Relaxed crystal structures

GeS2 (Fd-3m), relaxed in r2SCAN+rVV10:
{"group": "Fd-3m", "origin": 2, "cell": {"a": 9.743}, "sites": [["Ge", "16d", 0.5, 0.5, 0.5], ["S", "32e", 0.2528, 0.2528, 0.2528]]}

GeS2 (Pca21), relaxed in r2SCAN+rVV10:
{"group": "Pca2_1", "cell": {"a": 6.439, "b": 7.007, "c": 6.197}, "sites": [["Ge", "4a", 0.0055, 0.7709, 0.035], ["S", "4a", 0.4336, 0.0997, 0.4424], ["S", "4a", 0.617, 0.2806, 0.6238]]}

GeS2 (P6222), relaxed in r2SCAN+rVV10:
{"group": "P6_222", "cell": {"a": 10.053, "c": 5.989}, "sites": [["Ge", "6i", 0.6183, 0.2366, 0], ["S", "12k", 0.7064, 0.0829, 0.1223]]}

GeS2 (I-42d), relaxed in r2SCAN+rVV10:
{"group": "I-42d", "cell": {"a": 5.176, "c": 32.859}, "sites": [["Ge", "4a", 0, 0, 0], ["Ge", "8c", 0, 0, 0.0884], ["S", "8d", 0.2643, 0.25, 0.125], ["S", "16e", 0.2352, -0.2259, 0.0443]]}

GeS2 (C2/c), relaxed in r2SCAN+rVV10:
{"group": "C2/c", "cell": {"a": 6.9, "b": 12.604, "c": 6.598, "beta": 93.25}, "sites": [["Ge", "4e", 0, 0.931, 0.25], ["Ge", "4e", 0, 0.1828, 0.25], ["S", "8f", 0.2096, 0.0705, 0.3967], ["S", "8f", 0.8675, 0.2979, 0.4619]]}

GeS2 (Cc), relaxed in r2SCAN+rVV10:
{"group": "Cc", "cell": {"a": 5.996, "b": 15.899, "c": 6.943, "beta": 116.65}, "sites": [["Ge", "4a", 0, 0.1058, 0], ["Ge", "4a", 0.2115, 0.2864, 0.0066], ["S", "4a", 0.79, 0.229, 0.8961], ["S", "4a", 0.3393, 0.1452, -0.0188], ["S", "4a", 1.0632, 0.0775, 0.3409], ["S", "4a", 0.7693, 0.0027, 0.7857]]}

GeS2 (Cc), relaxed in r2SCAN+rVV10:
{"group": "Cc", "cell": {"a": 6.883, "b": 15.105, "c": 7.063, "beta": 124.63}, "sites": [["Ge", "4a", 0, 0.0991, 0], ["Ge", "4a", 0.0493, 0.3014, 0.969], ["S", "4a", 0.7337, 0.2054, 0.9075], ["S", "4a", 0.2387, 0.1719, 0.9445], ["S", "4a", 0.1708, 0.0712, 0.3775], ["S", "4a", 0.8525, 0.9687, 0.8238]]}
